Relaxed structures: In0.125Ga0.875N/In0.375Ga0.625N on In0.375Ga0.625N(0001)

Each layer is strained to the substrate's lattice, and an alloy is one quasirandom cell.

A superlattice of the two layers (Ga36In12N48), relaxed in r2SCAN:
96
Lattice="6.634 0 0 -3.317 5.7452 0 0 0 31.6937" pbc="T T T"
N 1.767 0.881 0.572
N 4.847 0.881 0.566
N 3.307 3.82 0.599
N -0.01 3.937 0.796
In -0.01 1.852 1.232
Ga 3.308 1.893 1.25
Ga -1.694 4.802 1.273
Ga 1.675 4.803 1.271
N -1.778 4.85 3.224
N 1.766 4.851 3.223
N 3.311 1.908 3.253
N -0.006 1.789 3.366
Ga 1.65 0.942 3.915
Ga 4.973 0.942 3.915
In -0.005 3.846 3.868
Ga 3.311 3.836 3.874
N 1.664 0.944 5.886
N 4.967 0.944 5.886
N 3.316 3.821 5.851
N -0.001 3.825 6.017
Ga -0.001 1.897 6.507
Ga 3.316 1.912 6.469
Ga -1.673 4.779 6.503
Ga 1.671 4.779 6.503
N 3.319 1.921 8.425
N 0.002 1.905 8.483
N -1.671 4.784 8.455
N 1.677 4.783 8.454
Ga 1.684 0.947 9.031
Ga 4.956 0.947 9.03
Ga 0.003 3.85 9.031
Ga 3.32 3.821 9.057
N 1.77 0.909 10.975
N 4.876 0.907 10.973
N 3.323 3.822 11.017
N 0.006 3.946 10.997
In 0.005 1.903 11.627
Ga 3.325 1.908 11.632
Ga -1.661 4.804 11.607
Ga 1.674 4.803 11.608
N 3.329 1.926 13.611
N -1.753 4.844 13.564
N 1.772 4.846 13.565
N 0.009 1.811 13.776
Ga 1.697 0.938 14.249
Ga 3.326 3.843 14.241
Ga 4.959 0.937 14.259
In 0.011 3.883 14.28
N 1.796 0.89 16.194
N 4.867 0.89 16.209
N 3.327 3.825 16.24
N 0.015 3.945 16.423
In 0.019 1.858 16.854
Ga 3.326 1.9 16.89
Ga -1.669 4.815 16.897
Ga 1.696 4.812 16.918
N -1.763 4.873 18.843
N 3.322 1.917 18.889
N 1.784 4.864 18.879
N 0.021 1.796 18.981
Ga 4.995 0.976 19.544
Ga 3.347 3.844 19.504
In -0.004 3.851 19.478
Ga 1.661 0.95 19.571
N 4.985 1.067 21.503
N 3.426 3.79 21.467
N 1.661 0.953 21.56
N -0.09 3.786 21.603
Ga 3.333 1.933 22.108
Ga -0.01 1.941 22.181
Ga -1.648 4.769 22.183
In 1.674 4.788 22.19
N 3.314 1.939 24.033
N -1.578 4.731 24.144
N -0.009 2.038 24.167
N 1.566 4.733 24.317
In 1.672 0.963 24.877
In 4.948 0.988 24.929
Ga -0.023 3.848 24.896
In 3.334 3.814 24.967
N -0.029 3.945 26.927
N 1.75 0.914 27.043
N 4.853 0.923 27.078
N 3.306 3.819 27.126
Ga 1.633 4.798 27.639
In -0.01 1.93 27.684
Ga 3.297 1.908 27.725
Ga -1.67 4.803 27.656
N -1.768 4.84 29.618
N 1.736 4.836 29.608
N 3.299 1.921 29.692
N -0.013 1.811 29.832
Ga 1.669 0.932 30.316
Ga 4.936 0.93 30.307
Ga 3.3 3.843 30.289
In -0.015 3.878 30.354

A superlattice of the two layers (Ga37In11N48), relaxed in r2SCAN:
96
Lattice="6.634 0 0 -3.317 5.7452 0 0 0 31.6937" pbc="T T T"
N -0.013 1.772 0.572
N 3.311 1.909 0.611
N -1.786 4.839 0.582
N 1.75 4.836 0.746
Ga 1.637 0.943 1.238
In -0.035 3.803 1.238
Ga 4.979 0.956 1.28
Ga 3.318 3.825 1.281
N 1.656 0.955 3.229
N 3.329 3.821 3.246
N 4.98 0.967 3.255
N -0.005 3.821 3.388
Ga 3.316 1.914 3.841
Ga 0.004 1.903 3.899
Ga -1.669 4.789 3.876
Ga 1.673 4.788 3.859
N 3.317 1.922 5.8
N -1.669 4.792 5.831
N 1.676 4.789 5.821
N 0.005 1.908 5.872
Ga 1.688 0.95 6.419
Ga 4.952 0.948 6.411
Ga 3.319 3.826 6.434
Ga 0.005 3.859 6.411
N 1.773 0.91 8.36
N 4.872 0.909 8.354
N 3.323 3.826 8.405
N 0.006 3.954 8.378
In 0.004 1.907 8.991
Ga 3.324 1.907 9.028
Ga -1.658 4.809 9.001
Ga 1.67 4.809 9.001
N 3.328 1.918 11.014
N -1.746 4.85 10.965
N 1.764 4.851 10.965
N 0.008 1.812 11.126
Ga 3.326 3.845 11.619
Ga 4.981 0.949 11.66
Ga 1.673 0.952 11.652
In 0.01 3.861 11.681
N 1.686 0.954 13.618
N 4.969 0.951 13.631
N 3.325 3.825 13.606
N 0.012 3.835 13.834
Ga 0.014 1.867 14.241
Ga 3.323 1.914 14.255
Ga -1.686 4.812 14.261
Ga 1.706 4.807 14.28
N 0.017 1.78 16.185
N 3.319 1.913 16.238
N -1.762 4.862 16.197
N 1.781 4.853 16.232
Ga 5.002 0.973 16.849
In -0.005 3.819 16.784
Ga 3.345 3.838 16.849
Ga 1.648 0.95 16.877
N 4.995 1.071 18.813
N 3.425 3.787 18.804
N 1.652 0.956 18.873
N -0.087 3.777 18.915
Ga 3.336 1.929 19.428
Ga -0.01 1.94 19.516
Ga -1.646 4.765 19.498
In 1.672 4.789 19.509
N 3.318 1.933 21.356
N -0.011 2.033 21.501
N -1.576 4.723 21.465
N 1.57 4.726 21.638
In 1.675 0.955 22.196
Ga -0.02 3.846 22.227
In 4.945 0.978 22.263
In 3.336 3.808 22.301
N -0.022 3.945 24.261
N 1.761 0.907 24.36
N 4.856 0.913 24.414
N 3.309 3.816 24.472
In 0.002 1.922 24.993
Ga -1.659 4.805 24.995
Ga 1.635 4.795 24.999
Ga 3.299 1.895 25.064
N 3.297 1.903 27.036
N -1.753 4.849 26.961
N 1.734 4.836 26.989
N 0.002 1.8 27.122
Ga 3.326 3.827 27.608
Ga 1.653 0.939 27.689
Ga 4.963 0.961 27.652
In -0.028 3.838 27.701
N 4.956 1.062 29.612
N 3.417 3.76 29.583
N 1.666 0.943 29.675
N -0.102 3.769 29.84
Ga -0.018 1.869 30.304
Ga 3.324 1.916 30.296
Ga -1.7 4.784 30.321
In 1.701 4.799 30.314
